Relaxed structures: Rb2TlPO4

In Rb2TlPO4, every P atom was replaced by N, As or Sb. Each began in the structure of Rb2TlPO4, and the atoms and the lattice relaxed within its symmetry.

Rb2TlPO4 (Imm2), relaxed in r2SCAN+D3(BJ)-ATM (our DFT code):
{"group": "Imm2", "cell": {"a": 5.798, "b": 8.267, "c": 6.21}, "sites": [["O", "4c", 0.2177, 0.5, 0.2932], ["O", "4d", 0, 0.3453, 0.5793], ["P", "2b", 0, 0.5, 0.4409], ["Rb", "4d", 0, 0.2418, 0.0083], ["Tl", "2a", 0, 0, 0.5089]]}

Rb2TlPO4 (Imm2), relaxed in mBEEF (VASP):
{"group": "Imm2", "cell": {"a": 5.888, "b": 8.537, "c": 6.28}, "sites": [["O", "4c", 0.2134, 0.5, 0.2949], ["O", "4d", 0, 0.351, 0.5765], ["P", "2b", 0, 0.5, 0.4404], ["Rb", "4d", 0, 0.2411, 0.0062], ["Tl", "2a", 0, 0, 0.5159]]}

Rb2TlPO4 (Imm2), relaxed in LDA (CP2K):
{"group": "Imm2", "cell": {"a": 5.724, "b": 8.073, "c": 6.131}, "sites": [["O", "4c", 0.2206, 0.5, 0.2928], ["O", "4d", 0, 0.3417, 0.5824], ["P", "2b", 0, 0.5, 0.4419], ["Rb", "4d", 0, 0.2419, 0.0079], ["Tl", "2a", 0, 0, 0.5032]]}

Rb2TlNO4 (Imm2), unstable to distortion according to a learned potential, relaxed in PBEsol (our DFT code):
{"group": "Imm2", "cell": {"a": 5.669, "b": 8.16, "c": 5.99}, "sites": [["N", "2b", 0, 0.5, 0.4405], ["O", "4c", 0.2033, 0.5, 0.2986], ["O", "4d", 0, 0.3626, 0.5663], ["Rb", "4d", 0, 0.2421, 0.0138], ["Tl", "2a", 0, 0, 0.5136]]}

Rb2TlNO4 (Imm2), unstable to distortion according to a learned potential, relaxed in r2SCAN+D3(BJ)-ATM (our DFT code):
{"group": "Imm2", "cell": {"a": 5.67, "b": 8.176, "c": 5.987}, "sites": [["N", "2b", 0, 0.5, 0.4399], ["O", "4c", 0.2027, 0.5, 0.2994], ["O", "4d", 0, 0.3626, 0.5668], ["Rb", "4d", 0, 0.2421, 0.0143], ["Tl", "2a", 0, 0, 0.5105]]}

Rb2TlNO4 (Imm2), unstable to distortion according to a learned potential, relaxed in mBEEF (VASP):
{"group": "Imm2", "cell": {"a": 5.769, "b": 8.423, "c": 6.085}, "sites": [["N", "2b", 0, 0.5, 0.4386], ["O", "4c", 0.2008, 0.5, 0.299], ["O", "4d", 0, 0.3658, 0.5641], ["Rb", "4d", 0, 0.2415, 0.0144], ["Tl", "2a", 0, 0, 0.5181]]}

Rb2TlNO4 (Imm2), unstable to distortion according to a learned potential, relaxed in LDA (CP2K):
{"group": "Imm2", "cell": {"a": 5.571, "b": 7.99, "c": 5.898}, "sites": [["N", "2b", 0, 0.5, 0.4412], ["O", "4c", 0.2055, 0.5, 0.3001], ["O", "4d", 0, 0.3598, 0.5704], ["Rb", "4d", 0, 0.2425, 0.0127], ["Tl", "2a", 0, 0, 0.5039]]}

Rb2TlAsO4 (Imm2), relaxed in PBEsol (our DFT code):
{"group": "Imm2", "cell": {"a": 5.99, "b": 8.399, "c": 6.383}, "sites": [["As", "2b", 0, 0.5, 0.4434], ["O", "4c", 0.2318, 0.5, 0.2846], ["O", "4d", 0, 0.3309, 0.5897], ["Rb", "4d", 0, 0.2418, 0.0048], ["Tl", "2a", 0, 0, 0.5099]]}

Rb2TlAsO4 (Imm2), relaxed in r2SCAN+D3(BJ)-ATM (our DFT code):
{"group": "Imm2", "cell": {"a": 5.959, "b": 8.407, "c": 6.355}, "sites": [["As", "2b", 0, 0.5, 0.443], ["O", "4c", 0.2311, 0.5, 0.2843], ["O", "4d", 0, 0.3322, 0.5888], ["Rb", "4d", 0, 0.242, 0.0078], ["Tl", "2a", 0, 0, 0.5065]]}

Rb2TlAsO4 (Imm2), relaxed in mBEEF (VASP):
{"group": "Imm2", "cell": {"a": 6.075, "b": 8.689, "c": 6.448}, "sites": [["As", "2b", 0, 0.5, 0.4427], ["O", "4c", 0.228, 0.5, 0.2855], ["O", "4d", 0, 0.3368, 0.587], ["Rb", "4d", 0, 0.2414, 0.0047], ["Tl", "2a", 0, 0, 0.5142]]}

Rb2TlAsO4 (Imm2), relaxed in LDA (CP2K):
{"group": "Imm2", "cell": {"a": 5.88, "b": 8.204, "c": 6.277}, "sites": [["As", "2b", 0, 0.5, 0.4438], ["O", "4c", 0.2353, 0.5, 0.2835], ["O", "4d", 0, 0.3274, 0.5919], ["Rb", "4d", 0, 0.2417, 0.0082], ["Tl", "2a", 0, 0, 0.5003]]}

Rb2TlSbO4 (Imm2), unstable to distortion according to a learned potential, relaxed in PBEsol (our DFT code):
{"group": "Imm2", "cell": {"a": 6.22, "b": 8.638, "c": 6.585}, "sites": [["O", "4c", 0.2463, 0.5, 0.2771], ["O", "4d", 0, 0.315, 0.5993], ["Rb", "4d", 0, 0.2414, 0.9988], ["Sb", "2b", 0, 0.5, 0.4475], ["Tl", "2a", 0, 0, 0.5134]]}

Rb2TlSbO4 (Imm2), unstable to distortion according to a learned potential, relaxed in r2SCAN+D3(BJ)-ATM (our DFT code):
{"group": "Imm2", "cell": {"a": 6.174, "b": 8.652, "c": 6.53}, "sites": [["O", "4c", 0.2457, 0.5, 0.2753], ["O", "4d", 0, 0.316, 0.5988], ["Rb", "4d", 0, 0.2417, 0.004], ["Sb", "2b", 0, 0.5, 0.4472], ["Tl", "2a", 0, 0, 0.508]]}

Rb2TlSbO4 (Imm2), unstable to distortion according to a learned potential, relaxed in mBEEF (VASP):
{"group": "Imm2", "cell": {"a": 6.287, "b": 8.954, "c": 6.64}, "sites": [["O", "4c", 0.2427, 0.5, 0.2778], ["O", "4d", 0, 0.322, 0.5971], ["Rb", "4d", 0, 0.2411, 0.999], ["Sb", "2b", 0, 0.5, 0.4468], ["Tl", "2a", 0, 0, 0.5169]]}

Rb2TlSbO4 (Imm2), unstable to distortion according to a learned potential, relaxed in LDA (CP2K):
{"group": "Imm2", "cell": {"a": 6.117, "b": 8.443, "c": 6.467}, "sites": [["O", "4c", 0.2493, 0, 0.7753], ["O", "4d", 0, 0.3103, 0.6016], ["Rb", "4d", 0, 0.2411, 0.0033], ["Sb", "2b", 0, 0.5, 0.4479], ["Tl", "2a", 0, 0, 0.5033]]}

Rb2TlSbO4 (Imm2), held on the lattice of Rb2TlPO4, relaxed in r2SCAN (our DFT code):
{"group": "Imm2", "cell": {"a": 5.824, "b": 8.322, "c": 6.246}, "sites": [["O", "4c", 0.2452, 0, 0.7692], ["O", "4d", 0, 0.3083, 0.6044], ["Rb", "4d", 0, 0.2434, 0.0158], ["Sb", "2b", 0, 0.5, 0.4505], ["Tl", "2a", 0, 0, 0.4821]]}

Rb2TlSbO4 (Imm2), held on the lattice of Rb2TlPO4, relaxed in PBEsol (our DFT code):
{"group": "Imm2", "cell": {"a": 5.816, "b": 8.252, "c": 6.227}, "sites": [["O", "4c", 0.2433, 0, 0.7685], ["O", "4d", 0, 0.306, 0.6062], ["Rb", "4d", 0, 0.2428, 0.0157], ["Sb", "2b", 0, 0.5, 0.4507], ["Tl", "2a", 0, 0, 0.48]]}

Rb2TlSbO4 (Imm2), held on the lattice of Rb2TlPO4, relaxed in r2SCAN+D3(BJ)-ATM (our DFT code):
{"group": "Imm2", "cell": {"a": 5.798, "b": 8.267, "c": 6.21}, "sites": [["O", "4c", 0.2445, 0, 0.7685], ["O", "4d", 0, 0.3071, 0.6051], ["Rb", "4d", 0, 0.2437, 0.017], ["Sb", "2b", 0, 0.5, 0.4509], ["Tl", "2a", 0, 0, 0.4793]]}

Rb2TlSbO4 (Imm2), held on the lattice of Rb2TlPO4, relaxed in mBEEF (VASP):
{"group": "Imm2", "cell": {"a": 5.886, "b": 8.542, "c": 6.279}, "sites": [["O", "4c", 0.2472, 0, 0.7692], ["O", "4d", 0, 0.3128, 0.6034], ["Rb", "4d", 0, 0.2417, 0.0154], ["Sb", "2b", 0, 0.5, 0.4499], ["Tl", "2a", 0, 0, 0.4856]]}

Rb2TlSbO4 (Imm2), held on the lattice of Rb2TlPO4, relaxed in LDA (CP2K):
{"group": "Imm2", "cell": {"a": 5.723, "b": 8.072, "c": 6.131}, "sites": [["O", "4c", 0.2387, 0, 0.7683], ["O", "4d", 0, 0.3018, 0.6084], ["Rb", "4d", 0, 0.2439, 0.0176], ["Sb", "2b", 0, 0.5, 0.4513], ["Tl", "2a", 0, 0, 0.4717]]}
